Relaxed structures from a DFT study of Al(CH3CH(CH2)CH3)Cp adsorbed on Al-terminated Al3Ta(110)

They can include metastable forms and reference structures, such as a clean host or a free molecule. Learned potentials proposed many of the starting structures, and made any amorphous part.

A slab (Al89C9H14Ta24), relaxed in rev-vdW-DF2 with the first 64 atoms held:
136
Lattice="13.8361 0 0 -3.2695 13.4442 0 0 0 27.5" pbc="T T F"
Al 2.39 0.84 6
Al 9.308 0.84 6
Al 0.252 2.521 6
Al 7.17 2.521 6
Al 5.032 4.201 6
Al 11.95 4.201 6
Al 2.893 5.882 6
Al 9.811 5.882 6
Al 0.755 7.562 6
Al 7.673 7.562 6
Al -1.383 9.243 6
Al 5.535 9.243 6
Al 3.397 10.923 6
Al 10.315 10.923 6
Al 1.259 12.604 6
Al 8.177 12.604 6
Al 0 0 7.36
Ta 6.918 0 7.36
Al 4.78 1.681 7.36
Ta 11.698 1.681 7.36
Ta 2.642 3.361 7.36
Al 9.56 3.361 7.36
Al 0.503 5.042 7.36
Ta 7.421 5.042 7.36
Ta -1.635 6.722 7.36
Al 5.283 6.722 7.36
Ta 3.145 8.403 7.36
Al 10.063 8.403 7.36
Al 1.007 10.083 7.36
Ta 7.925 10.083 7.36
Ta -1.131 11.764 7.36
Al 5.787 11.764 7.36
Al 2.39 0.84 8.72
Al 9.308 0.84 8.72
Al 0.252 2.521 8.72
Al 7.17 2.521 8.72
Al 5.032 4.201 8.72
Al 11.95 4.201 8.72
Al 2.893 5.882 8.72
Al 9.811 5.882 8.72
Al 0.755 7.562 8.72
Al 7.673 7.562 8.72
Al -1.383 9.243 8.72
Al 5.535 9.243 8.72
Al 3.397 10.923 8.72
Al 10.315 10.923 8.72
Al 1.259 12.604 8.72
Al 8.177 12.604 8.72
Ta 0 0 10.079
Al 6.918 0 10.079
Ta 4.78 1.681 10.079
Al 11.698 1.681 10.079
Al 2.642 3.361 10.079
Ta 9.56 3.361 10.079
Ta 0.503 5.042 10.079
Al 7.421 5.042 10.079
Al -1.635 6.722 10.079
Ta 5.283 6.722 10.079
Al 3.145 8.403 10.079
Ta 10.063 8.403 10.079
Ta 1.007 10.083 10.079
Al 7.925 10.083 10.079
Al -1.131 11.764 10.079
Ta 5.787 11.764 10.079
Al 2.393 0.842 11.416
Al 9.308 0.839 11.412
Al 0.251 2.519 11.412
Al 7.174 2.518 11.4
Al 5.032 4.199 11.382
Al 11.951 4.201 11.404
Al 2.886 5.875 11.416
Al 9.815 5.883 11.409
Al 0.752 7.562 11.415
Al 7.675 7.565 11.414
Al -1.384 9.243 11.412
Al 5.536 9.247 11.418
Al 3.397 10.922 11.413
Al 10.314 10.923 11.416
Al 1.257 12.601 11.421
Al 8.177 12.602 11.412
Ta 11.694 1.689 12.77
Ta 7.429 5.039 12.778
Ta 12.198 6.726 12.788
Ta 3.145 8.402 12.788
Ta 7.927 10.085 12.79
Ta -1.129 11.762 12.787
Ta 3.654 13.44 12.786
Ta 2.637 3.338 12.893
Al 13.831 0.006 12.976
Al 4.804 1.664 12.998
Al 9.561 3.36 12.987
Al 0.479 5.037 12.99
Al 5.294 6.739 13.011
Al 10.063 8.407 13.007
Al 1.008 10.079 13.006
Al 5.791 11.764 13.008
Al 7.209 2.506 14.021
Al 5.121 4.229 14.005
Al 11.915 4.205 14.026
Al 2.888 5.925 14.047
Al 2.394 0.778 14.085
Al 9.326 0.839 14.051
Al 0.196 2.52 14.103
Al 9.803 5.885 14.05
Al 0.738 7.568 14.06
Al 7.674 7.567 14.057
Al -1.385 9.25 14.053
Al 5.539 9.246 14.062
Al 3.402 10.918 14.056
Al 10.313 10.928 14.057
Al 1.273 12.582 14.063
Al 8.178 12.604 14.05
Al 3.055 3.328 15.551
H 12.89 1.248 16.114
H 5.463 4.492 16.22
C 0.043 1.597 16.406
H -2.047 13.13 16.447
C 1.189 0.763 16.604
H 5.363 1.379 16.641
C 4.576 4.044 16.727
H 6.846 2.334 16.841
C 0.372 2.903 16.811
H -0.299 3.76 16.834
C 2.213 1.55 17.148
H 4.075 4.945 17.145
C 1.733 2.909 17.248
C 5.934 1.989 17.361
H 3.182 1.183 17.481
C 5.137 3.188 17.881
H 2.157 3.676 17.899
H 6.26 1.333 18.183
H 6.87 4.446 18.27
H 4.29 2.805 18.479
C 6.007 4.035 18.818
H 5.44 4.881 19.234
H 6.393 3.436 19.658

A slab (Al89C9H14Ta24), relaxed in rev-vdW-DF2 with the first 64 atoms held:
136
Lattice="13.8361 0 0 -3.2695 13.4442 0 0 0 27.5" pbc="T T F"
Al 2.39 0.84 6
Al 9.308 0.84 6
Al 0.252 2.521 6
Al 7.17 2.521 6
Al 5.032 4.201 6
Al 11.95 4.201 6
Al 2.893 5.882 6
Al 9.811 5.882 6
Al 0.755 7.562 6
Al 7.673 7.562 6
Al -1.383 9.243 6
Al 5.535 9.243 6
Al 3.397 10.923 6
Al 10.315 10.923 6
Al 1.259 12.604 6
Al 8.177 12.604 6
Al 0 0 7.36
Ta 6.918 0 7.36
Al 4.78 1.681 7.36
Ta 11.698 1.681 7.36
Ta 2.642 3.361 7.36
Al 9.56 3.361 7.36
Al 0.503 5.042 7.36
Ta 7.421 5.042 7.36
Ta -1.635 6.722 7.36
Al 5.283 6.722 7.36
Ta 3.145 8.403 7.36
Al 10.063 8.403 7.36
Al 1.007 10.083 7.36
Ta 7.925 10.083 7.36
Ta -1.131 11.764 7.36
Al 5.787 11.764 7.36
Al 2.39 0.84 8.72
Al 9.308 0.84 8.72
Al 0.252 2.521 8.72
Al 7.17 2.521 8.72
Al 5.032 4.201 8.72
Al 11.95 4.201 8.72
Al 2.893 5.882 8.72
Al 9.811 5.882 8.72
Al 0.755 7.562 8.72
Al 7.673 7.562 8.72
Al -1.383 9.243 8.72
Al 5.535 9.243 8.72
Al 3.397 10.923 8.72
Al 10.315 10.923 8.72
Al 1.259 12.604 8.72
Al 8.177 12.604 8.72
Ta 0 0 10.079
Al 6.918 0 10.079
Ta 4.78 1.681 10.079
Al 11.698 1.681 10.079
Al 2.642 3.361 10.079
Ta 9.56 3.361 10.079
Ta 0.503 5.042 10.079
Al 7.421 5.042 10.079
Al -1.635 6.722 10.079
Ta 5.283 6.722 10.079
Al 3.145 8.403 10.079
Ta 10.063 8.403 10.079
Ta 1.007 10.083 10.079
Al 7.925 10.083 10.079
Al -1.131 11.764 10.079
Ta 5.787 11.764 10.079
Al 2.394 0.844 11.416
Al 9.307 0.839 11.412
Al 0.251 2.52 11.417
Al 7.173 2.517 11.402
Al 5.03 4.199 11.37
Al 11.951 4.201 11.399
Al 2.887 5.875 11.42
Al 9.815 5.884 11.409
Al 0.752 7.561 11.417
Al 7.676 7.567 11.414
Al -1.383 9.242 11.412
Al 5.535 9.248 11.419
Al 3.396 10.922 11.414
Al 10.314 10.922 11.416
Al 1.257 12.601 11.422
Al 8.177 12.602 11.413
Ta 11.692 1.692 12.767
Ta 7.428 5.041 12.773
Ta 12.199 6.726 12.788
Ta 3.144 8.4 12.792
Ta 7.927 10.087 12.79
Ta -1.129 11.761 12.789
Ta 3.652 13.441 12.791
Ta 2.639 3.332 12.898
Al 13.828 0.008 12.978
Al 4.807 1.664 12.979
Al 9.557 3.361 12.985
Al 0.483 5.032 13.001
Al 5.295 6.746 12.999
Al 10.062 8.407 13.007
Al 1.007 10.078 13.009
Al 5.791 11.765 13.011
Al 7.208 2.509 14.029
Al 5.114 4.241 13.964
Al 11.909 4.208 14.016
Al 2.389 0.77 14.081
Al 9.327 0.842 14.052
Al 0.188 2.516 14.121
Al 2.893 5.913 14.06
Al 9.801 5.886 14.052
Al 0.741 7.563 14.062
Al 7.673 7.567 14.058
Al -1.385 9.248 14.053
Al 5.54 9.245 14.065
Al 3.402 10.916 14.057
Al 10.312 10.928 14.058
Al 1.274 12.584 14.068
Al 8.178 12.608 14.052
Al 3.127 3.175 15.573
H 12.752 1.468 16.129
H 5.636 5.245 16.112
C -0.072 1.76 16.409
H 5.563 2.687 16.418
H -2.293 13.222 16.507
C 1.009 0.856 16.652
C 0.342 3.055 16.784
C 4.76 3.361 16.78
H -0.266 3.958 16.768
C 5.354 4.755 17.071
H 3.435 5.815 17.115
C 2.078 1.587 17.184
C 1.69 2.979 17.239
H 7.4 4.064 17.361
H 3.018 1.167 17.54
C 4.333 5.674 17.743
H 4.452 2.925 17.752
H 2.174 3.746 17.846
C 6.64 4.659 17.893
H 4.757 6.672 17.932
H 7.066 5.655 18.092
H 4.007 5.256 18.711
H 6.445 4.169 18.862

A slab (Al89C9H14Ta24), relaxed in rev-vdW-DF2 with the first 64 atoms held:
136
Lattice="13.8361 0 0 -3.2695 13.4442 0 0 0 27.5" pbc="T T F"
Al 2.39 0.84 6
Al 9.308 0.84 6
Al 0.252 2.521 6
Al 7.17 2.521 6
Al 5.032 4.201 6
Al 11.95 4.201 6
Al 2.893 5.882 6
Al 9.811 5.882 6
Al 0.755 7.562 6
Al 7.673 7.562 6
Al -1.383 9.243 6
Al 5.535 9.243 6
Al 3.397 10.923 6
Al 10.315 10.923 6
Al 1.259 12.604 6
Al 8.177 12.604 6
Al 0 0 7.36
Ta 6.918 0 7.36
Al 4.78 1.681 7.36
Ta 11.698 1.681 7.36
Ta 2.642 3.361 7.36
Al 9.56 3.361 7.36
Al 0.503 5.042 7.36
Ta 7.421 5.042 7.36
Ta -1.635 6.722 7.36
Al 5.283 6.722 7.36
Ta 3.145 8.403 7.36
Al 10.063 8.403 7.36
Al 1.007 10.083 7.36
Ta 7.925 10.083 7.36
Ta -1.131 11.764 7.36
Al 5.787 11.764 7.36
Al 2.39 0.84 8.72
Al 9.308 0.84 8.72
Al 0.252 2.521 8.72
Al 7.17 2.521 8.72
Al 5.032 4.201 8.72
Al 11.95 4.201 8.72
Al 2.893 5.882 8.72
Al 9.811 5.882 8.72
Al 0.755 7.562 8.72
Al 7.673 7.562 8.72
Al -1.383 9.243 8.72
Al 5.535 9.243 8.72
Al 3.397 10.923 8.72
Al 10.315 10.923 8.72
Al 1.259 12.604 8.72
Al 8.177 12.604 8.72
Ta 0 0 10.079
Al 6.918 0 10.079
Ta 4.78 1.681 10.079
Al 11.698 1.681 10.079
Al 2.642 3.361 10.079
Ta 9.56 3.361 10.079
Ta 0.503 5.042 10.079
Al 7.421 5.042 10.079
Al -1.635 6.722 10.079
Ta 5.283 6.722 10.079
Al 3.145 8.403 10.079
Ta 10.063 8.403 10.079
Ta 1.007 10.083 10.079
Al 7.925 10.083 10.079
Al -1.131 11.764 10.079
Ta 5.787 11.764 10.079
Al 2.388 0.838 11.377
Al 9.305 0.84 11.414
Al 0.247 2.524 11.391
Al 7.174 2.523 11.417
Al 5.035 4.205 11.413
Al 11.948 4.201 11.414
Al 2.894 5.885 11.409
Al 9.809 5.882 11.412
Al 0.754 7.565 11.397
Al 7.672 7.562 11.417
Al -1.384 9.243 11.416
Al 5.533 9.243 11.412
Al 3.395 10.921 11.417
Al 10.317 10.928 11.416
Al 1.253 12.597 11.424
Al 8.174 12.602 11.419
Ta 6.915 -0.001 12.792
Ta 11.691 1.686 12.784
Ta 2.639 3.365 12.78
Ta 7.423 5.045 12.79
Ta -1.623 6.722 12.768
Ta 3.147 8.402 12.788
Ta 7.918 10.084 12.79
Ta -1.165 11.759 12.896
Al 13.811 0.027 12.978
Al 4.803 1.696 13.005
Al 9.559 3.367 13.008
Al 0.504 5.043 12.987
Al 5.286 6.724 13.006
Al 10.071 8.396 12.981
Al 0.999 10.068 13.002
Al 5.779 11.763 13.009
Al 2.419 0.93 13.979
Al 0.229 2.557 14.01
Al 0.767 7.527 14.011
Al 9.3 0.846 14.056
Al 7.172 2.527 14.061
Al 5.035 4.204 14.055
Al 11.943 4.22 14.052
Al 2.899 5.875 14.052
Al 9.813 5.884 14.052
Al 7.677 7.562 14.059
Al -1.375 9.19 14.12
Al 5.536 9.242 14.053
Al 3.397 10.912 14.062
Al 10.236 10.904 14.072
Al 1.281 12.611 14.07
Al 8.15 12.617 14.063
Al -1.528 12.231 15.567
H 0.261 1.811 16.077
H 11.664 7.739 16.128
C -2.05 8.781 16.419
H 2.623 1.051 16.574
H 0.172 8.987 16.63
C -0.823 9.424 16.706
H 9.663 9.454 16.677
C 10.727 9.675 16.75
C 1.739 0.42 16.812
H 9.505 13.344 16.885
C 0.553 1.366 17.062
C -1.107 10.726 17.202
C -2.542 10.854 17.26
H 1.8 3.093 17.526
C 13.13 0.676 17.581
H 12.312 1.403 17.704
H -0.385 11.354 17.726
H 10.742 11.68 17.701
H -1.254 13.413 17.789
C 0.952 2.54 17.958
H 0.115 3.244 18.091
H 13.312 0.211 18.566
H 1.254 2.178 18.955

A slab (Al89C9H14Ta24), relaxed in rev-vdW-DF2 with the first 64 atoms held:
136
Lattice="13.8361 0 0 -3.2695 13.4442 0 0 0 27.5" pbc="T T F"
Al 2.39 0.84 6
Al 9.308 0.84 6
Al 0.252 2.521 6
Al 7.17 2.521 6
Al 5.032 4.201 6
Al 11.95 4.201 6
Al 2.893 5.882 6
Al 9.811 5.882 6
Al 0.755 7.562 6
Al 7.673 7.562 6
Al -1.383 9.243 6
Al 5.535 9.243 6
Al 3.397 10.923 6
Al 10.315 10.923 6
Al 1.259 12.604 6
Al 8.177 12.604 6
Al 0 0 7.36
Ta 6.918 0 7.36
Al 4.78 1.681 7.36
Ta 11.698 1.681 7.36
Ta 2.642 3.361 7.36
Al 9.56 3.361 7.36
Al 0.503 5.042 7.36
Ta 7.421 5.042 7.36
Ta -1.635 6.722 7.36
Al 5.283 6.722 7.36
Ta 3.145 8.403 7.36
Al 10.063 8.403 7.36
Al 1.007 10.083 7.36
Ta 7.925 10.083 7.36
Ta -1.131 11.764 7.36
Al 5.787 11.764 7.36
Al 2.39 0.84 8.72
Al 9.308 0.84 8.72
Al 0.252 2.521 8.72
Al 7.17 2.521 8.72
Al 5.032 4.201 8.72
Al 11.95 4.201 8.72
Al 2.893 5.882 8.72
Al 9.811 5.882 8.72
Al 0.755 7.562 8.72
Al 7.673 7.562 8.72
Al -1.383 9.243 8.72
Al 5.535 9.243 8.72
Al 3.397 10.923 8.72
Al 10.315 10.923 8.72
Al 1.259 12.604 8.72
Al 8.177 12.604 8.72
Ta 0 0 10.079
Al 6.918 0 10.079
Ta 4.78 1.681 10.079
Al 11.698 1.681 10.079
Al 2.642 3.361 10.079
Ta 9.56 3.361 10.079
Ta 0.503 5.042 10.079
Al 7.421 5.042 10.079
Al -1.635 6.722 10.079
Ta 5.283 6.722 10.079
Al 3.145 8.403 10.079
Ta 10.063 8.403 10.079
Ta 1.007 10.083 10.079
Al 7.925 10.083 10.079
Al -1.131 11.764 10.079
Ta 5.787 11.764 10.079
Al 2.39 0.842 11.412
Al 9.307 0.836 11.418
Al 0.254 2.522 11.418
Al 7.166 2.517 11.414
Al 5.028 4.199 11.409
Al 11.955 4.208 11.422
Al 2.891 5.882 11.4
Al 9.813 5.885 11.371
Al 0.755 7.564 11.417
Al 7.669 7.567 11.401
Al -1.387 9.239 11.416
Al 5.535 9.245 11.412
Al 3.397 10.926 11.413
Al 10.316 10.927 11.422
Al 1.259 12.606 11.416
Al 8.177 12.606 11.414
Ta 11.698 1.684 12.793
Ta 2.643 3.358 12.788
Ta 7.415 5.043 12.773
Ta 3.151 8.392 12.766
Ta 7.92 10.088 12.79
Ta -1.134 11.769 12.788
Ta 3.645 13.442 12.79
Ta -1.633 6.755 12.898
Al -0.002 0.006 13.009
Al 4.78 1.677 13.007
Al 9.548 3.338 13.001
Al 0.521 5.052 13.004
Al 5.285 6.722 12.985
Al 10.035 8.421 12.976
Al 1.016 10.078 12.976
Al 5.782 11.763 13.01
Al 9.73 5.841 13.966
Al 2.932 5.876 14.017
Al 7.635 7.575 14.027
Al 2.391 0.837 14.053
Al 9.302 0.839 14.064
Al 0.263 2.522 14.062
Al 7.168 2.518 14.058
Al 5.041 4.198 14.052
Al 11.947 4.174 14.066
Al 0.819 7.569 14.121
Al 5.516 9.242 14.052
Al -1.38 9.322 14.081
Al 3.395 10.92 14.052
Al 10.299 10.945 14.068
Al 1.26 12.601 14.057
Al 8.17 12.612 14.057
Al 11.694 6.958 15.57
H 9.139 4.959 16.145
H 2.105 8.585 16.131
H 9.271 7.524 16.376
C 1.085 8.319 16.405
H 0.08 10.326 16.476
C 0.024 9.25 16.633
H 1.227 6.121 16.788
C 10.052 6.841 16.769
C 0.64 7.038 16.793
C 9.42 5.472 17.093
H 11.309 4.365 17.196
C -0.708 7.149 17.241
C -1.065 8.549 17.167
H 7.388 6.226 17.33
H -1.996 8.995 17.514
H 10.36 7.296 17.732
C 10.409 4.55 17.808
C 8.124 5.628 17.892
H -1.212 6.402 17.854
H 9.956 3.571 18.027
H 7.667 4.651 18.115
H 10.734 4.993 18.765
H 8.318 6.143 18.848
